Relaxed surfaces of Ba3Nb2O8 (R-3m)

Miller indices refer to the conventional cell with roughly a = 6.1 Å, c = 21.3 Å. A slab's termination, or an adsorbate's site, needn't be the most stable one. Unless it was free, the lattice is the bulk crystal's, which may come from another functional.

A (01-15) slab (9 Ba, 6 Nb and 24 O atoms), relaxed in r2SCAN with the first 13 atoms held:
39
Lattice="6.0622 0 0 3.0311 11.2809 0 0 0 25.0902" pbc="T T F"
O 3.031 0.237 11.214
O 4.55 8.301 11.422
O 7.575 8.301 11.422
O 3.031 3.141 12.015
Ba 3.031 5.823 12.533
Nb 6.062 8.014 12.452
Ba 3.031 10.345 12.545
Nb 3.031 1.396 12.638
Ba 6.062 3.587 12.558
O 6.062 6.269 13.076
O 1.519 1.109 13.668
O 4.544 1.109 13.668
O 6.062 9.173 13.877
O 6.062 4.281 8.079
O 1.585 1.092 8.359
O 4.477 1.092 8.359
O 6.062 7.365 8.604
Ba 6.062 10.21 9.062
Nb 6.062 0.791 9.23
Ba 3.031 3.128 9.196
Nb 6.062 5.61 9.28
Ba 3.031 7.61 9.426
O 3.031 10.218 9.556
O 1.564 5.354 10.292
O 4.498 5.354 10.292
O 6.062 1.679 10.852
O 3.031 7.731 14.238
O 1.467 4.056 14.798
O 4.595 4.056 14.798
O 3.031 10.473 15.534
Ba 6.062 1.8 15.664
Nb 3.031 3.8 15.81
Ba 6.062 6.282 15.895
Nb 3.031 8.619 15.86
Ba 6.062 10.48 16.028
O 3.031 2.045 16.486
O 4.616 8.318 16.731
O 7.508 8.318 16.731
O 3.031 5.129 17.011

A (01-15) slab (9 Ba, 6 Nb and 24 O atoms), relaxed in r2SCAN with the first 25 atoms held:
39
Lattice="6.0622 0 0 3.0311 11.2809 0 0 0 25.0902" pbc="T T F"
O 6.062 4.281 6.829
O 1.585 1.092 7.109
O 4.477 1.092 7.109
O 6.062 7.365 7.354
Ba 6.062 10.21 7.812
Ba 3.031 3.128 7.946
Nb 6.062 0.791 7.98
Nb 6.062 5.61 8.03
Ba 3.031 7.61 8.176
O 3.031 10.218 8.306
O 1.564 5.354 9.042
O 4.498 5.354 9.042
O 6.062 1.679 9.602
O 3.031 0.237 9.964
O 4.55 8.301 10.172
O 7.575 8.301 10.172
O 3.031 3.141 10.765
Nb 6.062 8.014 11.202
Ba 6.062 3.587 11.308
Ba 3.031 5.823 11.283
Ba 3.031 10.345 11.295
Nb 3.031 1.396 11.388
O 6.062 6.269 11.826
O 1.519 1.109 12.418
O 4.544 1.109 12.418
O 6.062 9.263 12.553
O 3.031 7.748 12.968
O 1.466 4.051 13.555
O 4.596 4.051 13.555
O 3.031 10.471 14.286
Ba 6.062 1.794 14.413
Nb 3.031 3.791 14.563
Nb 3.031 8.616 14.6
Ba 6.062 6.251 14.665
Ba 6.062 10.485 14.748
O 3.031 2.036 15.238
O 4.62 8.305 15.461
O 7.505 8.305 15.461
O 3.031 5.117 15.768

A (01-15) slab with CO added as an adsorbate (9 Ba, 1 C, 6 Nb and 25 O atoms), relaxed in r2SCAN with the first 25 atoms held:
41
Lattice="6.0622 0 0 3.0311 11.2809 0 0 0 25.0902" pbc="T T F"
O 6.062 4.281 6.829
O 1.585 1.092 7.109
O 4.477 1.092 7.109
O 6.062 7.365 7.354
Ba 6.062 10.21 7.812
Ba 3.031 3.128 7.946
Nb 6.062 0.791 7.98
Nb 6.062 5.61 8.03
Ba 3.031 7.61 8.176
O 3.031 10.218 8.306
O 1.564 5.354 9.042
O 4.498 5.354 9.042
O 6.062 1.679 9.602
O 3.031 0.237 9.964
O 4.55 8.301 10.172
O 7.575 8.301 10.172
O 3.031 3.141 10.765
Nb 6.062 8.014 11.202
Ba 6.062 3.587 11.308
Ba 3.031 5.823 11.283
Ba 3.031 10.345 11.295
Nb 3.031 1.396 11.388
O 6.062 6.269 11.826
O 1.519 1.109 12.418
O 4.544 1.109 12.418
O 6.005 9.271 12.543
O 2.751 7.637 13.083
O 1.721 4.091 13.282
O 4.747 4.07 13.955
O 3.151 10.442 14.238
Ba 6.142 1.773 14.454
Nb 2.998 3.77 14.601
Nb 3.079 8.605 14.63
Ba 6.397 6.257 14.655
Ba 6.082 10.465 14.74
O 2.806 2.001 15.192
O 4.713 8.21 15.37
O 7.63 8.433 15.643
O 2.454 4.977 15.829
C 0.882 3.069 17.376
O 1.393 3.257 18.36

A (01-15) slab with CO added as an adsorbate (9 Ba, 1 C, 6 Nb and 25 O atoms), relaxed in r2SCAN with the first 25 atoms held:
41
Lattice="6.0622 0 0 3.0311 11.2809 0 0 0 25.0902" pbc="T T F"
O 6.062 4.281 6.829
O 1.585 1.092 7.109
O 4.477 1.092 7.109
O 6.062 7.365 7.354
Ba 6.062 10.21 7.812
Ba 3.031 3.128 7.946
Nb 6.062 0.791 7.98
Nb 6.062 5.61 8.03
Ba 3.031 7.61 8.176
O 3.031 10.218 8.306
O 1.564 5.354 9.042
O 4.498 5.354 9.042
O 6.062 1.679 9.602
O 3.031 0.237 9.964
O 4.55 8.301 10.172
O 7.575 8.301 10.172
O 3.031 3.141 10.765
Nb 6.062 8.014 11.202
Ba 6.062 3.587 11.308
Ba 3.031 5.823 11.283
Ba 3.031 10.345 11.295
Nb 3.031 1.396 11.388
O 6.062 6.269 11.826
O 1.519 1.109 12.418
O 4.544 1.109 12.418
O 6.115 9.275 12.542
O 3.271 7.665 13.059
O 4.35 4.081 13.291
O 1.313 4.04 13.938
O 2.921 10.455 14.239
Ba 5.969 1.772 14.44
Nb 3.061 3.772 14.602
Nb 2.98 8.616 14.621
Ba 5.74 6.246 14.685
Ba 6.035 10.473 14.738
O 3.28 2.008 15.204
O 7.416 8.234 15.386
O 4.495 8.43 15.626
O 3.563 5.02 15.803
C 7.42 6.013 17.417
O 1.972 6.336 18.303

A (01-15) slab (9 Ba, 6 Nb and 24 O atoms), relaxed in r2SCAN with the first 25 atoms held:
39
Lattice="6.0622 0 0 3.0311 11.2809 0 0 0 25.0902" pbc="T T F"
O 6.062 4.281 6.829
O 1.585 1.092 7.109
O 4.477 1.092 7.109
O 6.062 7.365 7.354
Ba 6.062 10.21 7.812
Ba 3.031 3.128 7.946
Nb 6.062 0.791 7.98
Nb 6.062 5.61 8.03
Ba 3.031 7.61 8.176
O 3.031 10.218 8.306
O 1.564 5.354 9.042
O 4.498 5.354 9.042
O 6.062 1.679 9.602
O 3.031 0.237 9.964
O 4.55 8.301 10.172
O 7.575 8.301 10.172
O 3.031 3.141 10.765
Nb 6.062 8.014 11.202
Ba 6.062 3.587 11.308
Ba 3.031 5.823 11.283
Ba 3.031 10.345 11.295
Nb 3.031 1.396 11.388
O 6.062 6.269 11.826
O 1.519 1.109 12.418
O 4.544 1.109 12.418
O 6.008 9.274 12.541
O 2.765 7.649 13.072
O 1.727 4.091 13.274
O 4.758 4.046 13.979
O 3.153 10.445 14.239
Ba 6.153 1.764 14.444
Nb 2.994 3.77 14.607
Nb 3.083 8.607 14.627
Ba 6.397 6.256 14.663
Ba 6.084 10.465 14.742
O 2.769 2.003 15.198
O 4.716 8.215 15.369
O 7.631 8.434 15.634
O 2.461 5.003 15.807

A (01-15) slab (9 Ba, 6 Nb and 24 O atoms), relaxed in HSE06+D4 with the first 25 atoms held:
39
Lattice="6.0622 0 0 3.0311 11.2809 0 0 0 25.0902" pbc="T T F"
O 6.062 4.281 6.829
O 1.585 1.092 7.109
O 4.477 1.092 7.109
O 6.062 7.365 7.354
Ba 6.062 10.21 7.812
Ba 3.031 3.128 7.946
Nb 6.062 0.791 7.98
Nb 6.062 5.61 8.03
Ba 3.031 7.61 8.176
O 3.031 10.218 8.306
O 1.564 5.354 9.042
O 4.498 5.354 9.042
O 6.062 1.679 9.602
O 3.031 0.237 9.964
O 4.55 8.301 10.172
O 7.575 8.301 10.172
O 3.031 3.141 10.765
Nb 6.062 8.014 11.202
Ba 6.062 3.587 11.308
Ba 3.031 5.823 11.283
Ba 3.031 10.345 11.295
Nb 3.031 1.396 11.388
O 6.062 6.269 11.826
O 1.519 1.109 12.418
O 4.544 1.109 12.418
O 6.022 9.262 12.529
O 2.813 7.672 13.017
O 1.732 4.089 13.257
O 4.733 4.019 14.012
O 3.176 10.418 14.229
Ba 6.141 1.734 14.42
Nb 2.966 3.75 14.6
Nb 3.073 8.586 14.586
Ba 6.364 6.213 14.664
Ba 6.049 10.416 14.731
O 2.715 1.996 15.174
O 4.682 8.172 15.34
O 7.605 8.401 15.552
O 2.417 4.97 15.789

A (01-15) slab with CO added as an adsorbate (9 Ba, 1 C, 6 Nb and 25 O atoms), relaxed in HSE06+D4 with the first 25 atoms held:
41
Lattice="6.0622 0 0 3.0311 11.2809 0 0 0 25.0902" pbc="T T F"
O 6.062 4.281 6.829
O 1.585 1.092 7.109
O 4.477 1.092 7.109
O 6.062 7.365 7.354
Ba 6.062 10.21 7.812
Ba 3.031 3.128 7.946
Nb 6.062 0.791 7.98
Nb 6.062 5.61 8.03
Ba 3.031 7.61 8.176
O 3.031 10.218 8.306
O 1.564 5.354 9.042
O 4.498 5.354 9.042
O 6.062 1.679 9.602
O 3.031 0.237 9.964
O 4.55 8.301 10.172
O 7.575 8.301 10.172
O 3.031 3.141 10.765
Nb 6.062 8.014 11.202
Ba 6.062 3.587 11.308
Ba 3.031 5.823 11.283
Ba 3.031 10.345 11.295
Nb 3.031 1.396 11.388
O 6.062 6.269 11.826
O 1.519 1.109 12.418
O 4.544 1.109 12.418
O 6.017 9.262 12.529
O 2.785 7.652 13.034
O 1.724 4.088 13.265
O 4.727 4.038 13.985
O 3.169 10.41 14.223
Ba 6.133 1.739 14.426
Nb 2.974 3.749 14.593
Ba 6.375 6.212 14.646
Nb 3.073 8.582 14.591
Ba 6.058 10.415 14.731
O 2.754 1.993 15.17
O 4.69 8.169 15.331
O 7.617 8.401 15.574
O 2.417 4.948 15.804
C 0.803 2.981 17.386
O 1.319 3.19 18.357
